Relaxed structures from a DFT study of CH3I adsorbed on Rh(111)

They can include metastable forms and reference structures, such as a clean host or a free molecule. Learned potentials proposed many of the starting structures, and made any amorphous part.

A slab (CH3IRh64), relaxed in rev-vdW-DF2 with the first 32 atoms held:
69
Lattice="10.7803 0 0 -5.3901 9.336 0 0 0 25" pbc="T T F"
Rh 0 1.556 6
Rh 2.695 1.556 6
Rh 5.39 1.556 6
Rh 8.085 1.556 6
Rh -1.347 3.89 6
Rh 1.347 3.89 6
Rh 4.043 3.89 6
Rh 6.738 3.89 6
Rh -2.695 6.224 6
Rh 0 6.224 6
Rh 2.695 6.224 6
Rh 5.39 6.224 6
Rh -4.043 8.558 6
Rh -1.348 8.558 6
Rh 1.348 8.558 6
Rh 4.043 8.558 6
Rh 1.347 0.778 8.2
Rh 4.043 0.778 8.2
Rh 6.738 0.778 8.2
Rh 9.433 0.778 8.2
Rh 0 3.112 8.2
Rh 2.695 3.112 8.2
Rh 5.39 3.112 8.2
Rh 8.085 3.112 8.2
Rh -1.347 5.446 8.2
Rh 1.347 5.446 8.2
Rh 4.043 5.446 8.2
Rh 6.738 5.446 8.2
Rh -2.695 7.78 8.2
Rh 0 7.78 8.2
Rh 2.695 7.78 8.2
Rh 5.39 7.78 8.2
Rh 0.001 0.002 10.362
Rh 5.378 -0.001 10.374
Rh 8.075 0.001 10.361
Rh -1.35 2.341 10.363
Rh 1.344 2.338 10.366
Rh 4.038 2.337 10.365
Rh 6.731 2.337 10.364
Rh -2.697 4.673 10.364
Rh -0.004 4.684 10.385
Rh 2.689 4.673 10.365
Rh 5.385 4.671 10.364
Rh -4.045 7.006 10.36
Rh -1.356 7.004 10.377
Rh 1.336 7.002 10.371
Rh 4.036 7.005 10.366
Rh -2.688 9.332 10.385
Rh -0.009 1.56 12.531
Rh 2.685 1.573 12.533
Rh 5.387 1.576 12.53
Rh 8.08 1.562 12.529
Rh -1.359 3.874 12.527
Rh 1.347 3.885 12.533
Rh 4.036 3.895 12.533
Rh 6.726 3.892 12.533
Rh -2.746 6.206 12.543
Rh 2.705 6.225 12.532
Rh 5.379 6.228 12.532
Rh -4.074 8.568 12.529
Rh 1.375 8.581 12.512
Rh 4.036 8.563 12.529
Rh 0.01 6.2 12.596
Rh -1.374 8.589 12.595
I -0.958 7.234 14.836
H 1.616 7.961 15.405
H 5.888 0.008 15.793
C 0.698 8.276 15.912
H 0.643 7.937 16.951

A slab (CH3IRh64), relaxed in rev-vdW-DF2 with the first 32 atoms held:
69
Lattice="10.7803 0 0 -5.3901 9.336 0 0 0 25" pbc="T T F"
Rh 0 1.556 6
Rh 2.695 1.556 6
Rh 5.39 1.556 6
Rh 8.085 1.556 6
Rh -1.347 3.89 6
Rh 1.347 3.89 6
Rh 4.043 3.89 6
Rh 6.738 3.89 6
Rh -2.695 6.224 6
Rh 0 6.224 6
Rh 2.695 6.224 6
Rh 5.39 6.224 6
Rh -4.043 8.558 6
Rh -1.348 8.558 6
Rh 1.348 8.558 6
Rh 4.043 8.558 6
Rh 1.347 0.778 8.2
Rh 4.043 0.778 8.2
Rh 6.738 0.778 8.2
Rh 9.433 0.778 8.2
Rh 0 3.112 8.2
Rh 2.695 3.112 8.2
Rh 5.39 3.112 8.2
Rh 8.085 3.112 8.2
Rh -1.347 5.446 8.2
Rh 1.347 5.446 8.2
Rh 4.043 5.446 8.2
Rh 6.738 5.446 8.2
Rh -2.695 7.78 8.2
Rh 0 7.78 8.2
Rh 2.695 7.78 8.2
Rh 5.39 7.78 8.2
Rh 2.69 0.002 10.365
Rh 5.385 0.011 10.374
Rh 8.08 0.01 10.371
Rh 10.773 0.003 10.365
Rh 1.343 2.335 10.366
Rh 4.05 2.33 10.385
Rh 6.732 2.34 10.377
Rh 9.417 2.329 10.385
Rh -0.007 4.667 10.363
Rh 2.693 4.666 10.361
Rh 5.386 4.668 10.36
Rh 8.08 4.667 10.364
Rh -1.354 7.006 10.364
Rh 1.342 7.01 10.36
Rh 4.037 7.006 10.366
Rh 6.733 7.005 10.364
Rh 0.004 1.558 12.533
Rh 2.675 1.556 12.533
Rh -1.339 3.908 12.527
Rh 1.339 3.896 12.531
Rh 4.018 3.912 12.529
Rh 6.728 3.944 12.543
Rh -2.703 6.233 12.533
Rh -0.007 6.226 12.529
Rh 2.687 6.227 12.529
Rh 5.382 6.231 12.532
Rh 1.341 8.522 12.512
Rh 4.046 8.549 12.532
Rh -4.05 8.561 12.533
Rh -1.366 8.55 12.53
Rh 5.35 1.563 12.595
Rh 8.11 1.56 12.595
I 6.731 1.882 14.835
H 1.979 8.616 15.373
H 0.235 8.911 15.802
C 1.267 9.258 15.902
H 6.949 0.13 16.936

A slab (CH3IRh64), relaxed in rev-vdW-DF2 with the first 32 atoms held:
69
Lattice="10.7803 0 0 -5.3901 9.336 0 0 0 25" pbc="T T F"
Rh 0 1.556 6
Rh 2.695 1.556 6
Rh 5.39 1.556 6
Rh 8.085 1.556 6
Rh -1.347 3.89 6
Rh 1.347 3.89 6
Rh 4.043 3.89 6
Rh 6.738 3.89 6
Rh -2.695 6.224 6
Rh 0 6.224 6
Rh 2.695 6.224 6
Rh 5.39 6.224 6
Rh -4.043 8.558 6
Rh -1.348 8.558 6
Rh 1.348 8.558 6
Rh 4.043 8.558 6
Rh 1.347 0.778 8.2
Rh 4.043 0.778 8.2
Rh 6.738 0.778 8.2
Rh 9.433 0.778 8.2
Rh 0 3.112 8.2
Rh 2.695 3.112 8.2
Rh 5.39 3.112 8.2
Rh 8.085 3.112 8.2
Rh -1.347 5.446 8.2
Rh 1.347 5.446 8.2
Rh 4.043 5.446 8.2
Rh 6.738 5.446 8.2
Rh -2.695 7.78 8.2
Rh 0 7.78 8.2
Rh 2.695 7.78 8.2
Rh 5.39 7.78 8.2
Rh 2.687 0.004 10.366
Rh 5.387 0.003 10.366
Rh 8.084 0.004 10.373
Rh 10.771 0.004 10.37
Rh 1.328 2.328 10.39
Rh 4.037 2.336 10.365
Rh 6.747 2.329 10.389
Rh 9.427 2.332 10.377
Rh -0.005 4.669 10.361
Rh 2.69 4.669 10.363
Rh 5.386 4.668 10.362
Rh 8.082 4.669 10.36
Rh -1.353 7.007 10.365
Rh 1.343 7.008 10.365
Rh 4.037 7.006 10.356
Rh 6.731 7.008 10.365
Rh 2.7 1.562 12.534
Rh 5.368 1.56 12.534
Rh -1.356 3.937 12.518
Rh 1.353 3.911 12.527
Rh 4.035 3.898 12.532
Rh 6.715 3.916 12.53
Rh -2.705 6.231 12.53
Rh -0.007 6.232 12.53
Rh 2.688 6.23 12.529
Rh 5.38 6.23 12.529
Rh 4.036 8.522 12.534
Rh -4.035 8.55 12.532
Rh -1.356 8.563 12.533
Rh 1.324 8.551 12.532
Rh 0.028 1.578 12.593
Rh 8.038 1.582 12.592
I 9.427 1.21 14.825
H -2.035 3.789 15.445
H -0.256 3.546 15.75
C -1.268 3.164 15.913
H -1.481 2.929 16.961

A slab (CH3IRh64), relaxed in rev-vdW-DF2 with the first 32 atoms held:
69
Lattice="10.7803 0 0 -5.3901 9.336 0 0 0 25" pbc="T T F"
Rh 0 1.556 6
Rh 2.695 1.556 6
Rh 5.39 1.556 6
Rh 8.085 1.556 6
Rh -1.347 3.89 6
Rh 1.347 3.89 6
Rh 4.043 3.89 6
Rh 6.738 3.89 6
Rh -2.695 6.224 6
Rh 0 6.224 6
Rh 2.695 6.224 6
Rh 5.39 6.224 6
Rh -4.043 8.558 6
Rh -1.348 8.558 6
Rh 1.348 8.558 6
Rh 4.043 8.558 6
Rh 1.347 0.778 8.2
Rh 4.043 0.778 8.2
Rh 6.738 0.778 8.2
Rh 9.433 0.778 8.2
Rh 0 3.112 8.2
Rh 2.695 3.112 8.2
Rh 5.39 3.112 8.2
Rh 8.085 3.112 8.2
Rh -1.347 5.446 8.2
Rh 1.347 5.446 8.2
Rh 4.043 5.446 8.2
Rh 6.738 5.446 8.2
Rh -2.695 7.78 8.2
Rh 0 7.78 8.2
Rh 2.695 7.78 8.2
Rh 5.39 7.78 8.2
Rh 2.691 0.006 10.365
Rh 5.385 0.004 10.356
Rh 8.078 0.006 10.365
Rh 10.775 0.005 10.365
Rh 1.344 2.337 10.366
Rh 4.041 2.338 10.373
Rh 6.728 2.338 10.37
Rh 9.424 2.338 10.366
Rh -0.005 4.67 10.365
Rh 2.704 4.663 10.389
Rh 5.384 4.666 10.376
Rh 8.066 4.662 10.39
Rh -1.353 7.003 10.363
Rh 1.344 7.002 10.362
Rh 4.039 7.003 10.36
Rh 6.732 7.003 10.361
Rh 2.672 1.549 12.532
Rh 5.384 1.52 12.534
Rh 8.093 1.548 12.532
Rh -0.008 1.561 12.533
Rh -1.343 3.896 12.534
Rh 1.326 3.894 12.534
Rh -2.689 6.245 12.527
Rh -0.008 6.232 12.532
Rh 2.673 6.25 12.53
Rh 5.381 6.271 12.518
Rh -4.049 8.566 12.531
Rh -1.355 8.564 12.529
Rh 1.338 8.564 12.529
Rh 4.032 8.566 12.53
Rh 3.995 3.916 12.592
Rh 6.766 3.912 12.594
I 5.384 3.545 14.826
H 4.771 6.156 15.381
H 6.51 5.837 15.822
C 5.472 5.502 15.909
H 5.169 5.285 16.938

A slab (CH3IRh64), relaxed in rev-vdW-DF2 with the first 32 atoms held:
69
Lattice="10.7803 0 0 -5.3901 9.336 0 0 0 25" pbc="T T F"
Rh 0 1.556 6
Rh 2.695 1.556 6
Rh 5.39 1.556 6
Rh 8.085 1.556 6
Rh -1.347 3.89 6
Rh 1.347 3.89 6
Rh 4.043 3.89 6
Rh 6.738 3.89 6
Rh -2.695 6.224 6
Rh 0 6.224 6
Rh 2.695 6.224 6
Rh 5.39 6.224 6
Rh -4.043 8.558 6
Rh -1.348 8.558 6
Rh 1.348 8.558 6
Rh 4.043 8.558 6
Rh 1.347 0.778 8.2
Rh 4.043 0.778 8.2
Rh 6.738 0.778 8.2
Rh 9.433 0.778 8.2
Rh 0 3.112 8.2
Rh 2.695 3.112 8.2
Rh 5.39 3.112 8.2
Rh 8.085 3.112 8.2
Rh -1.347 5.446 8.2
Rh 1.347 5.446 8.2
Rh 4.043 5.446 8.2
Rh 6.738 5.446 8.2
Rh -2.695 7.78 8.2
Rh 0 7.78 8.2
Rh 2.695 7.78 8.2
Rh 5.39 7.78 8.2
Rh -0.002 0.004 10.373
Rh 2.686 0.004 10.37
Rh 5.382 0.004 10.366
Rh 8.082 0.004 10.366
Rh -1.339 2.329 10.389
Rh 1.342 2.332 10.376
Rh 4.023 2.328 10.39
Rh 6.732 2.336 10.365
Rh -0.004 4.67 10.36
Rh 2.69 4.669 10.361
Rh 5.385 4.669 10.363
Rh 8.081 4.668 10.362
Rh -1.355 7.008 10.365
Rh 1.343 7.007 10.365
Rh 4.038 7.008 10.365
Rh 6.733 7.006 10.356
Rh 5.395 1.562 12.534
Rh 8.063 1.56 12.534
Rh -1.37 3.916 12.53
Rh 1.339 3.937 12.518
Rh 4.048 3.911 12.527
Rh 6.73 3.898 12.532
Rh -2.705 6.23 12.529
Rh -0.01 6.232 12.53
Rh 2.688 6.233 12.531
Rh 5.383 6.23 12.529
Rh -4.049 8.522 12.534
Rh -1.34 8.55 12.532
Rh 1.339 8.563 12.533
Rh 4.02 8.551 12.532
Rh -0.048 1.582 12.592
Rh 2.723 1.578 12.594
I 1.342 1.216 14.826
H 0.79 3.85 15.341
C 1.442 3.175 15.905
H 2.493 3.475 15.866
H 1.082 2.974 16.919
